Relaxed structures: I41/amd Sn(101) on Fd-3m HfMo2(110)

4 cells of Sn(101) on 2 of HfMo2(110), with [13-1] along [1-1-2]; the film is strained by +5.0% and −1.5% in the plane and −1.3% along its normal. The learned potential PET-MAD placed the film on the substrate, for up to three pairs of terminations. DFT then relaxed up to 6 Å on each side of the interface, with the rest of the substrate held and the rest of the film rigid, and the same atoms of each slab alone.

The interface (Hf20Mo40Sn40), relaxed in r2SCAN+rVV10:
100
Lattice="5.3282 7.5353 0 -5.3282 7.5353 0 0 0 38.4" pbc="T T F"
Mo 0.01 6.558 6.719
Mo -2.65 10.391 6.724
Mo 2.678 10.391 6.724
Mo 0.01 14.093 6.719
Mo -3.99 8.474 7.816
Mo -1.328 8.476 7.82
Mo 1.338 8.474 7.816
Mo 4 8.476 7.82
Hf 0.006 3.778 7.893
Hf -2.658 5.647 7.887
Hf 2.67 5.647 7.887
Hf 0.006 11.313 7.893
Mo 0.004 6.57 9.172
Mo -2.661 10.386 9.17
Mo 2.667 10.386 9.17
Mo 0.004 14.105 9.172
Hf 0 1.888 10.488
Mo -1.331 4.71 10.505
Mo 1.333 4.71 10.507
Hf -2.663 7.538 10.486
Hf 2.665 7.538 10.486
Hf 0 9.423 10.488
Mo -1.331 12.246 10.505
Mo 1.333 12.245 10.507
Mo 0 6.593 11.81
Mo -2.664 10.361 11.81
Mo 2.664 10.361 11.81
Mo 0 14.129 11.81
Hf 0 3.768 13.142
Hf -2.664 5.651 13.142
Hf 2.664 5.651 13.142
Mo -3.996 8.477 13.142
Mo -1.332 8.477 13.142
Mo 1.332 8.477 13.142
Mo 3.996 8.477 13.142
Hf 0 11.303 13.142
Mo 0.001 6.585 14.463
Mo -2.663 10.363 14.462
Mo 2.665 10.363 14.467
Mo 0 14.12 14.464
Hf 0 1.859 15.819
Mo -1.335 4.704 15.811
Mo 1.333 4.705 15.814
Hf -2.667 7.547 15.813
Hf 2.666 7.558 15.825
Hf -0.002 9.387 15.822
Mo -1.334 12.237 15.812
Mo 1.325 12.233 15.813
Mo -0.002 6.6 17.14
Mo -2.666 10.344 17.135
Mo -0.005 14.138 17.138
Mo 2.659 10.346 17.154
Hf 0.005 3.683 18.319
Hf -2.68 5.716 18.305
Hf 2.662 5.723 18.336
Hf -0.009 11.207 18.326
Mo -3.989 8.465 18.537
Mo 3.983 8.477 18.54
Mo -1.336 8.458 18.551
Mo 1.342 8.459 18.553
Sn -0.017 6.125 19.948
Sn -0.009 13.686 19.945
Sn -2.639 10.793 19.954
Sn 2.694 10.836 20.006
Sn 0.016 1.957 20.919
Sn 2.637 7.397 20.916
Sn 0.032 9.469 20.907
Sn -2.697 7.481 20.962
Sn -0.039 12.314 22.687
Sn -0.595 6.041 22.882
Sn -3.226 10.189 23.046
Sn -2.557 3.891 23.069
Sn 3.632 8.635 23.366
Sn 2.241 5.567 23.703
Sn -0.511 8.922 23.732
Sn -4.363 7.345 23.787
Sn 0.48 2.875 25.691
Sn -2.184 6.643 25.691
Sn 1.813 8.527 25.691
Sn -0.852 12.294 25.691
Sn 0.679 5.814 26.488
Sn 4.676 7.698 26.488
Sn -1.985 9.582 26.488
Sn 2.011 11.466 26.488
Sn -1.072 3.366 28.529
Sn 2.925 5.25 28.529
Sn -3.736 7.134 28.529
Sn 0.26 9.018 28.529
Sn -0.85 6.309 29.209
Sn 3.146 8.193 29.209
Sn -3.514 10.076 29.209
Sn 0.482 11.96 29.209
Sn -2.565 3.797 31.186
Sn 1.431 5.681 31.186
Sn -5.229 7.565 31.186
Sn -1.233 9.449 31.186
Sn 0.209 2.999 31.754
Sn -2.455 6.767 31.754
Sn 1.542 8.65 31.754
Sn -1.123 12.418 31.754

The strained slab of I41/amd Sn(101) alone (Sn40), relaxed in r2SCAN+rVV10:
40
Lattice="5.3282 7.5353 0 -5.3282 7.5353 0 0 0 25.6" pbc="T T F"
Sn 0.948 5.639 7.258
Sn 4.944 7.522 7.258
Sn -1.716 9.406 7.258
Sn 2.28 11.29 7.258
Sn -0.291 2.957 7.742
Sn -2.955 6.724 7.742
Sn 1.041 8.608 7.742
Sn -1.623 12.376 7.742
Sn -0.762 6.117 9.702
Sn 3.234 8.001 9.702
Sn -3.426 9.885 9.702
Sn 0.57 11.769 9.702
Sn -1.819 3.391 10.382
Sn 2.177 5.275 10.382
Sn -4.483 7.159 10.382
Sn -0.487 9.043 10.382
Sn 0.433 2.811 12.398
Sn -2.232 6.578 12.398
Sn 1.765 8.462 12.398
Sn -0.899 12.23 12.398
Sn 0.632 5.75 13.195
Sn 4.628 7.633 13.195
Sn -2.033 9.517 13.195
Sn 1.964 11.401 13.195
Sn -1.119 3.302 15.236
Sn 2.877 5.185 15.236
Sn -3.784 7.069 15.236
Sn 0.213 8.953 15.236
Sn -0.898 6.244 15.916
Sn 3.098 8.128 15.916
Sn -3.562 10.012 15.916
Sn 0.434 11.895 15.916
Sn -2.613 3.732 17.893
Sn 1.383 5.616 17.893
Sn -5.277 7.5 17.893
Sn -1.281 9.384 17.893
Sn 0.162 2.934 18.461
Sn -2.502 6.702 18.461
Sn 1.494 8.586 18.461
Sn -1.17 12.353 18.461

The interface (Hf20Mo40Sn40), relaxed in r2SCAN+rVV10:
100
Lattice="5.3282 7.5353 0 -5.3282 7.5353 0 0 0 38.4" pbc="T T F"
Hf 0.004 1.958 7.034
Mo -1.316 4.718 6.988
Mo 1.347 4.705 6.981
Hf -2.664 7.462 7.034
Hf 2.664 7.462 7.034
Hf 0.004 9.494 7.034
Mo 1.347 12.24 6.981
Mo -1.316 12.253 6.988
Mo 0.002 6.579 8.126
Mo -2.658 10.383 8.121
Mo 2.671 10.383 8.121
Mo 0.002 14.114 8.126
Hf 0.001 3.805 9.546
Hf -2.665 5.62 9.547
Hf 2.663 5.62 9.547
Mo -3.998 8.475 9.491
Mo -1.333 8.481 9.491
Mo 1.33 8.475 9.491
Mo 3.995 8.481 9.491
Hf 0.001 11.34 9.546
Mo -0.001 6.613 10.873
Mo -2.666 10.339 10.872
Mo 2.662 10.339 10.872
Mo -0.001 14.148 10.873
Hf 0 1.884 12.172
Mo -1.332 4.71 12.172
Mo 1.332 4.709 12.172
Hf -2.664 7.535 12.172
Hf 2.664 7.535 12.172
Hf 0 9.419 12.172
Mo -1.332 12.245 12.172
Mo 1.332 12.245 12.172
Mo 0 6.593 13.504
Mo -2.664 10.361 13.504
Mo 2.664 10.361 13.504
Mo 0 14.129 13.504
Hf 0.001 3.769 14.825
Hf 2.661 5.644 14.828
Hf -2.669 5.664 14.836
Mo 1.327 8.474 14.845
Mo 4 8.477 14.837
Hf -0.005 11.29 14.838
Mo -3.994 8.484 14.853
Mo -1.342 8.479 14.864
Mo -0.008 6.607 16.169
Mo -2.669 10.351 16.197
Mo 2.659 10.355 16.156
Mo -0.005 14.135 16.155
Hf -0.015 1.881 17.425
Mo -1.334 4.738 17.424
Mo 1.347 4.683 17.448
Hf 2.678 7.561 17.422
Mo 1.311 12.262 17.441
Hf -2.692 7.57 17.492
Hf 0.005 9.382 17.494
Mo -1.342 12.207 17.465
Mo 0.067 6.566 18.79
Mo 2.689 10.445 18.758
Mo -0.065 14.045 18.841
Mo -2.644 10.436 19.02
Sn 2.657 5.667 19.825
Sn -0.106 3.852 19.854
Sn -2.721 5.62 19.908
Sn 0.073 11.235 19.896
Sn -4.421 8.638 20.174
Sn -1.394 8.352 20.257
Sn 1.733 8.434 20.288
Sn -0.263 13.873 21.735
Sn -2.577 10.933 22.059
Sn -0.155 4.571 22.727
Sn 3.704 9.306 22.651
Sn -0.044 7.669 22.781
Sn -3.08 5.278 23.065
Sn 0.14 10.65 23.421
Sn 2.663 6.333 23.503
Sn -3.918 8.49 23.462
Sn 1.07 4.06 25.364
Sn -1.594 7.827 25.364
Sn 2.402 9.711 25.364
Sn -0.262 13.479 25.364
Sn -0.063 1.347 26.161
Sn -2.727 5.115 26.161
Sn 1.269 6.999 26.161
Sn -1.395 10.766 26.161
Sn -0.482 4.551 28.202
Sn 3.514 6.434 28.202
Sn -3.146 8.318 28.202
Sn 0.85 10.202 28.202
Sn 2.404 3.725 28.882
Sn -0.26 7.493 28.882
Sn 3.736 9.377 28.882
Sn 1.072 13.144 28.882
Sn 0.689 1.214 30.859
Sn -1.975 4.981 30.859
Sn 2.021 6.865 30.859
Sn -0.643 10.633 30.859
Sn 0.799 4.183 31.427
Sn -1.865 7.951 31.427
Sn 2.131 9.835 31.427
Sn -0.533 13.602 31.427

The interface (Hf20Mo40Sn40), relaxed in r2SCAN+rVV10:
100
Lattice="5.3282 7.5353 0 -5.3282 7.5353 0 0 0 38.4" pbc="T T F"
Mo -2.662 10.275 6.522
Mo 2.666 10.275 6.522
Mo -4.03 8.385 7.547
Mo -1.287 8.388 7.545
Mo 1.298 8.385 7.547
Mo 4.041 8.388 7.545
Hf 0.001 3.635 7.612
Hf -2.66 5.571 7.606
Hf 2.668 5.571 7.606
Hf 0.001 11.17 7.612
Mo 0.006 6.586 8.719
Mo 0.006 14.121 8.719
Mo -2.663 10.345 8.919
Mo 2.665 10.345 8.919
Hf -0.001 1.858 10.2
Mo -1.316 4.734 10.172
Mo 1.316 4.734 10.173
Hf -2.663 7.535 10.16
Hf 2.665 7.535 10.16
Hf -0.001 9.393 10.2
Mo -1.316 12.269 10.172
Mo 1.316 12.269 10.173
Mo -0.002 6.585 11.515
Mo -2.665 10.378 11.515
Mo 2.663 10.378 11.515
Mo -0.002 14.12 11.515
Hf 0 3.768 12.827
Hf -2.664 5.651 12.827
Hf 2.664 5.651 12.827
Mo -3.996 8.477 12.827
Mo -1.332 8.477 12.827
Mo 1.332 8.477 12.827
Mo 3.996 8.477 12.827
Hf 0 11.303 12.827
Mo 0.003 6.592 14.159
Mo -2.668 10.358 14.165
Mo 2.671 10.354 14.16
Mo -0.001 14.132 14.153
Hf 0.003 1.877 15.514
Mo -1.322 4.718 15.499
Mo 1.331 4.718 15.517
Hf 2.673 7.548 15.503
Hf -2.674 7.551 15.497
Hf -0.004 9.394 15.476
Mo -1.342 12.243 15.486
Mo 1.331 12.24 15.472
Mo 2.663 10.368 16.843
Mo -0.013 14.146 16.815
Mo 0.006 6.62 16.861
Mo -2.655 10.357 16.857
Hf -2.735 5.669 17.99
Hf -0.004 11.249 18
Hf 0.015 3.76 18.053
Hf 2.703 5.675 18.065
Mo -1.268 8.43 18.143
Mo 1.285 8.448 18.131
Mo -4.005 8.464 18.192
Mo 4.014 8.481 18.171
Mo -2.625 10.34 19.523
Mo 2.648 10.427 19.521
Sn 0.009 13.748 19.681
Sn -1.245 5.201 20.425
Sn -0.015 2.07 20.519
Sn 0.014 9.642 20.495
Sn 2.643 7.689 20.579
Sn 1.531 4.962 20.742
Sn -2.636 7.72 20.665
Sn 2.424 11.191 22.279
Sn -2.084 11.025 22.692
Sn -0.031 7.475 22.833
Sn 0.379 13.338 22.823
Sn -0.588 1.674 23.371
Sn 2.85 6.772 23.518
Sn -3.101 8.233 23.645
Sn -0.736 4.715 24.052
Sn 0.503 10.055 24.169
Sn 1.585 3.979 25.866
Sn -1.079 7.747 25.866
Sn 2.917 9.63 25.866
Sn 0.253 13.398 25.866
Sn 0.452 1.267 26.663
Sn -2.212 5.034 26.663
Sn 1.784 6.918 26.663
Sn -0.88 10.686 26.663
Sn 0.033 4.47 28.704
Sn 4.029 6.354 28.704
Sn -2.631 8.238 28.704
Sn 1.365 10.122 28.704
Sn -1.078 1.761 29.384
Sn -3.742 5.529 29.384
Sn 0.254 7.412 29.384
Sn -2.41 11.18 29.384
Sn -1.461 4.901 31.361
Sn 2.535 6.785 31.361
Sn -4.125 8.668 31.361
Sn -0.129 10.552 31.361
Sn 1.314 4.103 31.929
Sn -1.35 7.87 31.929
Sn 2.646 9.754 31.929
Sn -0.018 13.522 31.929
